Relaxed structures: amorphous SiO2/HfO2 with an oxide layer of 75% Nb and 25% Sm

Each slab has the added oxide between SiO2 below and HfO2 above. Learned potentials melted, quenched and relaxed it. DFT then relaxed only its middle, for up to 12 steps.

A slab (Hf24Nb6O114Si24Sm2), relaxed in r2SCAN:
170
Lattice="10.5 0 0 0 10.5 0 0 0 30" pbc="T T F"
O 3.78 10.468 5.328
O 1.109 0.936 5.407
O 9.047 0.356 5.617
O 6.567 9.819 5.587
O 8.426 7.992 5.745
Si 2.573 0.771 6.087
Si 8.095 9.594 6.119
Si 10.237 1.318 6.242
O 6.473 6.124 6.244
O 10.096 2.97 6.252
Si 5.128 10.182 6.252
O 3.135 2.263 6.426
O 8.878 5.301 6.491
Si 7.968 6.648 6.601
O 5.051 3.951 6.771
O 5.435 1.147 6.934
O 4.681 8.892 7.137
Si 4.541 2.48 7.222
Si 9.962 4.317 7.214
Si 5.628 5.337 7.394
O 0.673 5.413 7.493
O 2.347 10.496 7.523
O 8.275 9.634 7.732
O 10.433 0.871 7.796
O 2.32 7.533 7.912
O 4.578 6.407 8.002
O 7.896 7.128 8.17
Si 3.906 7.888 8.151
Si 0.96 6.769 8.387
O 10.276 7.886 8.375
Si 1.273 0.52 8.627
O 6.603 4.826 8.593
O 9.624 3.639 8.661
Si 8.754 8.41 8.683
O 4.354 2.448 8.828
O 1.795 1.962 9.173
O 4.279 8.431 9.6
Si 3.103 2.658 9.811
O 1.247 6.297 9.925
O 0.957 10.082 9.916
Si 6.86 5.253 10.136
O 8.409 8.681 10.213
Si 9.398 3.701 10.294
O 2.81 4.177 10.256
O 8.448 5.037 10.489
O 6.243 6.728 10.515
Si 4.826 7.491 10.798
Si 2.308 5.576 10.923
O 8.672 2.419 11.03
O 3.542 1.779 11.075
O 0.335 3.719 11.078
O 6.069 4.178 11.05
O 3.696 6.395 11.096
Si 0.826 10.256 11.541
O 7.635 0.187 11.746
Si 8.381 9.238 11.712
O 0.546 1.286 11.928
O 4.932 8.597 11.969
O 9.994 9.446 12.123
O 2.133 9.692 12.278
Si 8.126 1.632 12.383
Si 0.702 2.836 12.439
O 1.685 5.568 12.43
Si 3.682 2.084 12.636
Si 6.078 3.937 12.645
O 7.853 8.266 12.905
O 7.071 2.702 13.028
O 4.623 3.348 13.002
O 2.238 2.755 13.102
O 4.139 0.664 13.24
Nb 3.717 9.219 13.315
O 6.443 5.346 13.389
O 10.254 3.344 13.589
O 2.779 7.599 13.661
O 8.856 1.093 13.759
Si 2.027 6.184 13.912
Nb 6.662 7.079 14.321
O 5.281 8.146 14.338
Sm 9.231 9.502 14.636
O 2.932 5.146 14.745
O 0.697 6.448 14.857
O 3.549 9.739 15.217
O 0.776 9.223 15.317
O 1.532 1.643 15.526
Sm 9.729 2.437 15.521
O 7.871 8.007 15.513
Hf 2.769 3.371 15.605
O 4.545 2.504 15.658
O 6.341 6.201 16.035
Nb 2.007 10.366 15.97
O 0.677 4.093 16.216
O 9.272 0.317 16.576
Hf 6.206 2.231 16.68
O 7.954 3.259 16.726
Nb 0.52 5.87 16.702
O 6.769 0.421 16.982
O 9.39 6.765 17.063
Nb 7.533 6.961 17.34
O 2.949 3.746 17.465
O 1.935 6.633 17.563
O 2.213 10.322 17.77
O 7.144 8.527 18.223
Nb 8.285 10.48 18.204
O 6.199 2.67 18.557
O 9.983 4.793 18.605
O 7.304 5.537 18.597
O 9.599 9.275 18.767
O 9.079 1.714 18.933
Hf 8.198 3.678 18.869
O 4.572 5.4 18.998
O 4.456 8.754 18.982
Hf 3.293 7.006 19.2
O 3.898 1.706 19.303
Hf 3.179 3.724 19.376
Hf 3.106 10.301 19.547
O 6.873 0.162 19.829
O 2.003 8.424 19.881
O 1.394 3.13 20.041
O 2.182 5.523 20.045
O 1.412 0.291 20.438
Hf 5.652 1.869 20.407
Hf 0.284 5.152 20.421
Hf 5.92 8.82 20.419
Hf 0.015 1.749 20.524
Hf 5.931 5.457 20.522
Hf 0.159 8.915 20.465
O 7.009 3.671 20.554
O 6.935 7.167 20.661
O 9.536 3.572 20.941
O 10.013 7.015 20.85
O 4.479 3.596 20.99
O 4.399 7.084 20.98
O 4.566 10.491 21.025
O 9.5 0.032 21.069
O 0.353 1.814 22.618
O 5.606 1.814 22.624
O 0.356 5.31 22.616
O 5.605 5.315 22.625
O 0.355 8.811 22.618
O 5.608 8.811 22.623
O 3.08 1.816 22.82
O 8.326 1.815 22.812
O 3.078 5.317 22.819
O 8.328 5.317 22.811
O 3.078 8.818 22.82
O 8.33 8.815 22.812
Hf 4.194 0.067 23.111
Hf 9.443 0.067 23.1
Hf 4.194 3.568 23.109
Hf 9.442 3.566 23.098
Hf 4.192 7.069 23.11
Hf 9.444 7.066 23.099
Hf 1.607 1.815 24.204
Hf 6.86 1.813 24.206
Hf 1.606 5.314 24.205
Hf 6.861 5.316 24.206
Hf 1.605 8.815 24.206
Hf 6.862 8.812 24.206
O 0.314 0.065 24.573
O 2.753 0.066 24.635
O 5.568 0.065 24.581
O 8.009 0.064 24.628
O 0.313 3.566 24.573
O 2.754 3.566 24.632
O 5.566 3.568 24.581
O 8.007 3.566 24.625
O 0.312 7.066 24.573
O 2.752 7.066 24.634
O 5.566 7.07 24.58
O 8.009 7.064 24.629

A slab (Hf24Nb6O114Si24Sm2), relaxed in r2SCAN:
170
Lattice="10.5 0 0 0 10.5 0 0 0 30" pbc="T T F"
O 0.8 4.905 5.412
O 2.121 7.28 5.395
O 3.674 9.359 5.701
O 4.831 1.484 5.805
O 0.813 2.128 5.757
O 10.127 7.461 5.766
O 3.021 3.514 5.872
Si 0.868 6.426 5.979
O 6.137 9.443 6.036
Si 1.425 3.586 6.16
O 0.05 10.174 6.17
Si 4.831 10.38 6.279
Si 3.241 7.932 6.367
O 5.405 4.219 6.545
Si 4.372 2.923 6.561
O 4.287 6.705 6.552
Si 9.913 8.779 6.72
O 6.742 6.724 6.788
Si 0.687 0.964 6.907
O 8.355 8.876 6.95
Si 6.857 8.357 7.032
Si 5.452 5.758 7.159
O 2.126 0.716 7.649
O 1.055 6.288 7.598
O 1.073 3.748 7.735
O 2.691 8.242 7.885
O 4.603 10.493 7.872
O 10.264 1.556 8.13
O 4.023 2.496 8.104
O 0.096 8.623 8.182
Si 3.498 0.993 8.502
Si 1.317 7.613 8.488
O 6.269 8.581 8.518
O 5.309 5.519 8.765
Si 0.381 2.865 8.89
O 9.678 3.771 9.581
O 1.234 7.161 10
O 3.486 0.733 10.09
O 1.397 2.56 10.123
Si 6.493 8.562 10.101
Si 5.213 5.833 10.326
O 8.05 8.892 10.449
O 3.659 6.098 10.695
O 6.169 7.087 10.672
O 5.413 9.561 10.747
Si 9.205 3.818 11.139
O 2.762 8.941 11.07
Si 3.925 10.063 11.128
O 8.184 2.557 11.307
Si 1.492 8.002 11.345
O 5.706 4.69 11.398
O 0.148 8.866 11.611
Si 1.424 2.922 11.741
O 8.634 5.261 11.675
Si 9.033 9.025 11.742
O 2.443 4.171 12.018
O 10.465 3.553 12.097
Si 2.957 5.689 12.118
O 8.816 0.063 12.213
O 1.843 6.846 12.444
Si 7.987 1.426 12.45
O 3.993 0.011 12.655
O 6.398 1.172 12.737
O 1.617 1.662 12.682
O 8.618 7.794 12.725
Si 5.604 5.092 12.983
Si 8.354 6.219 12.964
O 4.158 5.772 13.224
O 6.808 6.067 13.416
O 8.265 2.091 13.912
O 5.733 3.792 13.944
Si 4.127 10.294 14.228
O 9.249 5.779 14.291
Nb 6.315 2.116 14.444
Sm 0.982 1.103 14.695
O 5.294 9.223 14.686
O 4.7 1.217 14.824
O 2.66 9.893 14.819
O 9.563 9.967 14.806
O 2.074 3.02 15.314
O 2.32 6.05 15.473
O 9.985 2.418 15.98
Nb 9.33 6.112 16.145
O 7.063 2.214 16.228
O 8.076 7.515 16.268
O 0.081 7.635 16.293
Nb 2.273 4.467 16.371
Sm 2.436 8.131 16.385
Nb 9.346 9.228 16.385
Nb 5.692 8.82 16.538
O 4.701 7.344 16.651
O 8.1 4.746 16.88
O 0.336 5.026 16.933
O 7.522 9.894 16.889
O 0.512 10.174 16.924
Nb 8.657 2.784 17.039
O 4.024 4.471 17.022
O 4.276 9.923 17.013
O 8.925 1.348 18.372
O 2.026 3.694 18.538
O 2.371 6.231 18.623
O 9.334 6.373 18.645
O 2.416 0.987 18.709
O 5.957 6.281 18.744
O 2.34 8.923 18.674
O 5.922 8.95 18.706
O 9.364 9.2 18.722
O 5.827 0.992 18.783
O 6.024 3.784 18.809
O 9.332 3.769 18.785
Hf 4.292 5.106 18.878
Hf 0.761 10.293 18.941
Hf 0.583 5.135 19.037
Hf 7.519 10.365 19.016
Hf 7.612 5.16 19.084
Hf 4.11 10.399 19.054
Hf 2.308 2.492 20.156
Hf 9.374 7.763 20.238
O 0.48 1.337 20.259
Hf 5.833 2.434 20.262
Hf 9.286 2.442 20.316
Hf 2.39 7.622 20.256
Hf 5.88 7.666 20.287
O 4.135 6.592 20.447
O 7.611 1.308 20.544
O 4.064 1.381 20.514
O 4.023 3.878 20.547
O 0.599 6.604 20.479
O 7.665 6.604 20.551
O 0.593 3.867 20.707
O 7.664 3.895 20.737
O 0.633 9.116 20.668
O 4.11 9.119 20.671
O 7.607 9.123 20.681
O 2.355 2.735 22.355
O 5.852 2.737 22.357
O 9.354 2.732 22.359
O 2.354 7.983 22.371
O 5.852 7.985 22.371
O 9.353 7.981 22.369
O 2.354 0.01 22.558
O 5.857 0.01 22.56
O 9.355 0.004 22.563
O 2.354 5.262 22.555
O 5.859 5.262 22.56
O 9.356 5.26 22.556
Hf 0.605 4.147 22.841
Hf 4.105 4.15 22.841
Hf 7.607 4.147 22.844
Hf 0.606 9.395 22.854
Hf 4.105 9.397 22.854
Hf 7.603 9.395 22.856
Hf 2.356 1.486 23.94
Hf 5.855 1.485 23.941
Hf 9.356 1.481 23.943
Hf 2.355 6.728 23.95
Hf 9.356 6.728 23.95
Hf 5.857 6.731 23.952
O 0.608 2.776 24.311
O 4.101 2.778 24.311
O 7.601 2.774 24.313
O 0.605 8.023 24.326
O 4.104 8.023 24.326
O 7.6 8.022 24.327
O 0.605 0.337 24.372
O 4.105 0.339 24.371
O 7.605 0.336 24.376
O 0.604 5.582 24.372
O 4.105 5.583 24.37
O 7.61 5.581 24.374

A slab (Hf24Nb6O114Si24Sm2), relaxed in r2SCAN:
170
Lattice="10.5 0 0 0 10.5 0 0 0 30" pbc="T T F"
O 8.537 1.519 5.409
O 7.627 9.33 5.446
O 7.318 6.586 5.511
O 9.685 7.836 5.641
O 8.149 4.062 5.684
O 0.241 3.421 5.752
O 1.026 5.926 5.916
Si 7.677 0.293 6.14
Si 9.214 2.897 6.069
O 5.529 4.662 6.056
Si 8.112 7.9 6.076
Si 7.079 5.138 6.246
O 2.837 4.144 6.303
Si 0.442 7.311 6.494
O 6.146 0.677 6.574
Si 1.261 4.443 6.553
O 1.574 8.473 6.76
Si 4.309 4.074 6.982
O 4.557 2.524 7.294
O 8.451 0.153 7.558
O 9.367 2.627 7.666
O 7.882 7.853 7.697
O 7.405 5.312 7.838
Si 5.653 1.527 7.893
O 10.353 6.924 7.945
O 3.285 7.091 8.058
Si 2.449 8.462 8.144
O 0.984 4.418 8.173
Si 8.473 1.536 8.426
O 4.376 4.827 8.416
O 7.002 2.208 8.496
O 3.362 9.729 8.492
Si 7.291 6.694 8.686
O 5.745 7.101 8.834
Si 0.117 5.613 9.003
Si 4.351 6.326 8.992
O 5.373 0.485 9.075
O 1.495 8.663 9.412
O 9.282 1.146 9.801
Si 4.169 10.201 9.785
O 9.435 4.825 9.864
O 8.046 6.894 10.065
O 0.664 6.474 10.29
O 3.732 6.109 10.509
O 3.35 0.864 10.564
Si 0.626 8.073 10.59
O 9.791 9.017 10.574
O 3.676 3.472 10.672
O 4.616 9.048 10.851
Si 9.199 10.471 10.918
Si 8.497 5.63 10.967
O 7.617 10.354 11.189
Si 4.11 2.076 11.321
O 7.099 4.871 11.32
O 5.714 1.836 11.418
Si 3.445 4.847 11.528
O 1.254 8.298 12.063
Si 6.754 0.83 12.155
O 9.979 0.463 12.342
O 1.997 4.733 12.264
O 9.073 6.267 12.35
O 6.077 7.067 12.507
O 4.684 4.831 12.594
Si 6.211 5.397 12.603
Nb 4.9 8.559 12.738
O 3.559 2.036 12.841
O 7.85 1.816 12.894
O 10.386 3.071 12.981
O 3.152 9.758 12.989
O 5.917 10.241 13.019
Si 9.462 1.769 13.319
O 3.615 7.255 13.444
Si 1.087 4.119 13.524
Nb 1.06 9.45 13.571
Si 3.144 0.729 13.675
O 1.52 0.767 13.943
O 6.938 4.849 13.897
O 9.874 8.612 13.915
O 0.244 5.383 14.185
Nb 9.481 6.77 14.184
O 2.042 3.493 14.611
O 5.09 8.65 14.813
O 4.11 0.737 14.929
O 9.332 1.478 14.906
O 7.964 6.746 15.169
O 1.68 8.916 15.245
Nb 3.86 7.098 15.343
Sm 3.877 3.016 15.719
O 4.999 5.704 15.747
O 6.204 3.179 15.809
Hf 6.949 5.115 15.901
O 2.241 6.498 15.89
Hf 7.728 1.987 16.064
O 10.22 7.259 16.219
O 6.868 0.24 16.306
O 8.717 4.032 16.349
Hf 5.042 10.019 16.367
Nb 1.192 7.894 16.94
O 3.814 8.311 17.014
O 4.009 0.984 17.25
O 3.349 4.017 17.486
O 8.075 2.194 18.022
O 7.316 5.39 18.009
Nb 8.998 4.183 18.263
O 0.522 9.296 18.281
O 1.946 6.955 18.441
O 10.18 5.501 18.64
O 5.489 9.521 18.621
Sm 9.609 0.624 18.674
O 10.467 2.723 18.719
O 5.474 2.497 18.899
O 4.87 6.006 19.011
Hf 4.221 0.784 19.168
Hf 4.041 4.054 19.224
Hf 3.885 7.823 19.164
O 2.987 9.737 19.478
O 2.964 2.171 19.767
O 7.647 7.648 19.924
O 7.954 4.083 19.998
Hf 6.676 5.892 20.003
O 7.903 0.511 20.11
O 2.38 4.539 20.206
Hf 1.028 6.055 20.22
Hf 6.837 2.374 20.295
Hf 1.167 2.768 20.346
Hf 1.272 9.218 20.348
Hf 6.692 9.315 20.305
O 0.384 0.694 20.602
O 2.522 7.572 20.66
O 5.435 0.708 20.818
O 5.515 4.196 20.802
O 10.466 7.748 20.778
O 5.224 7.886 20.764
O 0.014 4.318 20.903
O 1.274 2.48 22.439
O 6.522 2.485 22.418
O 1.273 5.985 22.442
O 6.52 5.989 22.421
O 1.274 9.487 22.44
O 6.519 9.496 22.417
O 3.993 2.487 22.622
O 9.247 2.482 22.626
O 3.99 5.989 22.619
O 9.247 5.986 22.629
O 3.99 9.489 22.62
O 9.246 9.485 22.624
Hf 5.11 0.738 22.901
Hf 10.365 0.734 22.921
Hf 5.108 4.239 22.902
Hf 10.362 4.234 22.924
Hf 5.107 7.74 22.9
Hf 10.363 7.736 22.923
Hf 2.529 2.485 24.021
Hf 7.77 2.483 24.007
Hf 2.529 5.986 24.021
Hf 7.77 5.987 24.008
Hf 2.529 9.486 24.022
Hf 7.77 9.487 24.006
O 1.234 0.738 24.398
O 3.678 0.735 24.438
O 6.477 0.743 24.378
O 8.92 0.733 24.44
O 1.232 4.236 24.398
O 3.676 4.238 24.436
O 6.477 4.24 24.375
O 8.916 4.233 24.439
O 1.233 7.738 24.398
O 3.677 7.736 24.437
O 6.477 7.745 24.371
O 8.917 7.737 24.441

A slab (Hf24Nb6O114Si24Sm2), relaxed in r2SCAN:
170
Lattice="10.5 0 0 0 10.5 0 0 0 30" pbc="T T F"
O 0.289 7.352 5.453
O 8.168 8.371 5.452
O 7.539 0.433 5.611
O 5.524 9.154 5.583
O 8.546 5.795 5.661
O 2.95 8.216 5.658
O 7.878 3.098 5.987
Si 9.219 7.242 5.986
Si 7.068 9.426 6.053
O 3.415 0.221 6.313
Si 4.06 9.236 6.312
O 9.895 1.526 6.38
O 10.325 4.081 6.358
Si 1.636 7.568 6.379
Si 8.265 1.59 6.488
O 1.94 2.366 6.506
Si 8.732 4.411 6.479
Si 0.412 2.685 6.923
O 2.099 6.208 7.152
Si 2.875 1.327 7.357
O 9.375 7.399 7.603
O 1.203 8.597 7.569
O 7.112 9.356 7.685
O 4.313 8.902 7.864
O 4.19 2.051 8.003
O 8.316 4.594 8.023
O 7.849 1.303 8.067
O 9.588 9.929 8.317
Si 10.303 8.498 8.367
O 1.874 0.763 8.547
O 0.317 2.795 8.552
O 5.764 4.244 8.552
O 3.12 4.274 8.577
Si 2.657 5.803 8.627
Si 8.041 10.284 8.653
Si 4.426 3.384 8.906
O 3.954 6.67 9.083
Si 7.281 4.503 9.289
Si 3.925 8.288 9.302
Si 0.945 1.667 9.525
O 1.528 6 9.784
O 7.276 6.029 9.946
O 10.401 8.063 9.92
O 2.437 8.497 9.969
O 7.498 10.248 10.142
O 10.313 0.829 10.309
Si 1.288 7.448 10.438
O 4.829 9.024 10.423
O 4.419 3.06 10.502
O 7.803 3.594 10.523
O 1.919 2.319 10.627
Si 3.314 2.317 11.423
Si 7.768 6.464 11.416
O 7.647 8.057 11.545
Si 7.526 9.639 11.63
O 3.913 0.83 11.677
Si 4.58 9.865 11.804
Si 10.26 0.526 11.915
O 9.286 6.05 11.909
O 1.325 7.436 12.072
O 1.076 10.098 12.177
O 8.866 10.25 12.317
O 6.106 10.006 12.384
Sm 8.945 3.538 12.514
O 10.351 1.915 12.644
O 6.834 5.829 12.607
O 3.484 9.032 12.723
O 2.997 3.115 12.797
Si 1.871 8.865 12.803
O 0.655 4.597 13.274
Hf 10.277 6.367 13.734
Si 2.029 3.902 13.838
O 1.225 8.504 14.216
O 8.745 5.049 14.28
O 2.825 5.211 14.359
Nb 7.164 6.12 14.521
O 8.399 7.574 14.466
O 5.278 6.062 14.847
O 8.845 2.413 14.857
O 1.655 2.829 15.03
Si 3.798 5.859 15.506
O 0.17 6.819 15.717
O 3.194 7.292 15.954
O 1.993 10.497 16.02
Hf 1.599 8.399 16.174
O 7.477 6.102 16.427
O 3.8 2.044 16.464
O 6.985 3.316 16.489
O 6.276 0.485 16.567
Nb 1.878 1.751 16.554
Nb 9.004 2.688 16.6
Hf 8.928 7.557 16.6
O 10.147 4.152 16.68
O 3.811 4.828 16.721
Nb 5.605 2.098 16.99
O 10.336 8.987 17.082
O 7.526 8.882 17.155
O -0.001 1.43 17.269
O 7.942 1.423 18.221
O 1.812 3.436 18.246
O 9.106 6.631 18.443
O 2.125 8.884 18.368
Nb 7.035 10.11 18.432
O 5.269 3.489 18.465
Sm 7.031 5.041 18.467
O 1.796 6.058 18.526
O 5.087 9.043 18.482
O 2.155 0.88 18.556
O 8.843 3.709 18.625
O 5.1 6.231 18.616
O 5.185 0.966 18.702
Hf 0.134 4.758 18.678
Hf 3.541 4.862 18.703
Hf 0.273 10.155 18.713
O 8.848 9.728 19.146
Nb 3.625 10.024 19.135
O 6.948 8.74 20.004
Hf 1.8 2.328 20.083
Hf 8.63 2.296 20.088
Hf 1.787 7.357 20.089
Hf 5.33 7.496 20.095
Hf 8.828 7.778 20.148
Hf 5.372 2.364 20.214
O 0.252 8.69 20.166
O 3.522 3.424 20.267
O 0.166 3.486 20.255
O 0.086 0.955 20.376
O 7.028 3.477 20.391
O 3.496 6.145 20.547
O 0.07 6.171 20.521
O 7.109 6.326 20.501
O 3.531 8.713 20.479
O 3.566 0.836 20.606
O 7.034 0.925 20.566
O 1.807 2.061 22.218
O 5.303 2.058 22.216
O 8.807 2.056 22.216
O 1.8 7.31 22.212
O 5.306 7.307 22.214
O 8.809 7.307 22.214
O 1.805 4.783 22.407
O 5.307 4.782 22.408
O 8.806 4.778 22.403
O 1.806 10.035 22.409
O 5.306 10.031 22.406
O 8.806 10.031 22.405
Hf 7.057 0.649 22.698
Hf 0.057 0.651 22.699
Hf 3.557 0.652 22.7
Hf 0.055 5.901 22.696
Hf 3.556 5.899 22.695
Hf 7.058 5.898 22.696
Hf 1.805 3.316 23.8
Hf 5.306 3.314 23.799
Hf 8.806 3.314 23.798
Hf 1.804 8.564 23.796
Hf 5.305 8.564 23.796
Hf 8.806 8.563 23.797
O 0.056 2.023 24.171
O 3.557 2.024 24.173
O 7.055 2.022 24.168
O 0.054 4.465 24.225
O 3.555 4.466 24.225
O 7.057 4.465 24.226
O 0.055 7.272 24.17
O 3.552 7.274 24.163
O 7.058 7.272 24.166
O 0.055 9.714 24.226
O 3.556 9.714 24.225
O 7.055 9.713 24.225

A slab (Hf24Nb6O114Si24Sm2), relaxed in r2SCAN:
170
Lattice="10.5 0 0 0 10.5 0 0 0 30" pbc="T T F"
O 8.62 4.161 5.36
O 0.747 5.16 5.518
O 5.714 4.137 5.552
O 2.702 7.331 5.645
O 5.277 7.773 5.832
O 3.892 2.138 5.98
Si 7.195 4.681 6.03
O 7.341 6.293 5.969
Si 10.064 4.243 6.179
Si 2.022 5.938 6.235
O 3.81 9.864 6.157
O 3.202 4.806 6.268
Si 4.367 3.67 6.403
Si 3.845 8.242 6.4
O 0.061 2.708 6.529
O 7.486 8.92 6.618
Si 6.628 7.547 6.686
O 9.301 0.423 6.798
Si 3.911 0.792 6.938
Si 8.727 9.537 7.449
O 9.757 8.275 7.531
O 7.202 4.192 7.568
O 9.688 4.899 7.631
O 1.394 6.51 7.617
Si 9.943 1.676 7.653
O 2.667 0.768 7.949
O 5.21 1.019 7.934
O 4.679 3.568 7.992
O 3.847 7.892 8.004
O 6.277 7.185 8.252
Si 0.535 7.675 8.338
Si 8.517 4.153 8.488
O 8.979 2.593 8.604
O 1.433 8.998 8.582
O 0.371 0.977 8.784
Si 5.148 2.332 8.921
O 8.257 10.079 8.9
Si 1.675 0.043 8.986
Si 4.896 7.31 9.11
O 6.528 2.655 9.719
O 10.416 7.096 9.698
O 8.282 5.023 9.79
O 4.273 6.014 9.877
O 4.064 2.093 10.102
O 5.114 8.345 10.352
Si 8.4 10.027 10.524
O 1.954 10.316 10.575
O 1.806 5.645 10.796
O 9.927 9.843 11.029
Si 0.51 6.569 11.083
O 7.532 8.82 11.133
O 7.842 0.897 11.152
Si 7.099 2.3 11.216
Si 3.386 5.632 11.189
Si 8.467 4.918 11.373
Si 4.193 2.602 11.633
Si 0.902 9.603 11.62
O 8.235 3.352 11.729
O 3.854 4.179 11.689
Si 5.979 8.805 11.675
O 9.889 5.601 11.766
O 0.973 7.942 11.909
O 7.317 5.725 12.108
O 5.746 2.377 12.164
O 5.509 10.158 12.341
O 3.108 1.838 12.514
O 3.408 6.612 12.496
O 5.978 7.717 12.9
O 1.245 10.363 13.002
Si 6.701 6.396 13.427
Si 2.368 0.903 13.612
O 5.61 5.406 14.061
O 0.645 5.792 14.089
Nb 2.339 6.695 14.101
Sm 5.65 0.493 14.414
O 8.001 1.173 14.37
O 3.445 0.156 14.493
O 1.456 1.92 14.54
O 7.941 6.652 14.518
O 2.014 8.255 14.89
O 5.509 2.945 15.164
O 8.407 3.82 15.217
Nb 9.714 5.177 15.254
O 3.356 5.888 15.363
O 6.591 9.054 15.453
Nb 4.973 4.576 15.656
O 9.411 9.078 15.846
Nb 8.25 1.964 15.919
Nb 7.945 8.054 16.034
O 0.319 4.061 16.158
Nb 1.678 2.601 16.309
O 3.16 3.594 16.275
Sm 1.032 9.616 16.369
O 6.686 1.169 16.635
O 9.947 1.278 16.608
O 9.569 6.434 16.594
O 6.204 5.5 16.706
O 2.468 0.933 16.809
O 7.684 7.809 17.946
O 1.215 7.787 18.191
O 1.16 2.494 18.329
O 8.181 2.511 18.286
O 4.515 7.572 18.417
O 4.59 2.33 18.457
O 4.41 5.074 18.511
O 1.119 5.228 18.524
O 4.617 10.346 18.538
O 8.134 5.323 18.648
O 0.987 10.399 18.553
O 8.142 10.454 18.576
Hf 6.323 1.162 18.685
Hf 6.201 6.298 18.652
Hf 9.916 6.335 18.675
Hf 2.954 1.129 18.819
Hf 9.801 1.206 18.794
Hf 2.831 6.446 18.846
O 9.744 7.878 19.933
Hf 4.587 3.705 19.99
Hf 1.116 3.789 20.005
Hf 8.105 3.789 19.96
Hf 4.613 8.945 19.977
Hf 1.052 9.005 19.995
Hf 8.009 9.037 19.971
O 6.375 7.815 20.136
O 6.409 2.607 20.151
O 9.87 2.634 20.213
O 2.816 2.602 20.258
O 2.783 7.833 20.281
O 6.263 5.11 20.382
O 9.909 5.151 20.432
O 2.804 10.336 20.425
O 6.336 10.357 20.428
O 2.803 5.146 20.468
O 9.845 10.37 20.478
O 1.076 3.965 22.107
O 4.575 3.97 22.104
O 8.083 3.964 22.106
O 1.08 9.214 22.114
O 4.579 9.218 22.112
O 8.088 9.213 22.115
O 1.075 1.242 22.309
O 4.577 1.244 22.304
O 8.08 1.24 22.308
O 1.078 6.492 22.307
O 4.579 6.496 22.299
O 8.08 6.493 22.304
Hf 2.826 0.13 22.597
Hf 6.327 0.131 22.596
Hf 9.829 0.128 22.601
Hf 2.829 5.382 22.588
Hf 6.328 5.383 22.587
Hf 9.829 5.38 22.592
Hf 1.076 2.719 23.694
Hf 4.576 2.72 23.688
Hf 8.077 2.717 23.692
Hf 1.079 7.965 23.699
Hf 4.58 7.966 23.694
Hf 8.082 7.964 23.698
O 2.827 1.574 24.119
O 6.325 1.573 24.117
O 9.825 1.571 24.122
O 2.826 4.014 24.063
O 6.325 4.013 24.058
O 9.827 4.013 24.068
O 2.832 6.819 24.116
O 6.329 6.82 24.115
O 9.828 6.818 24.12
O 2.828 9.262 24.07
O 6.33 9.262 24.068
O 9.832 9.26 24.077
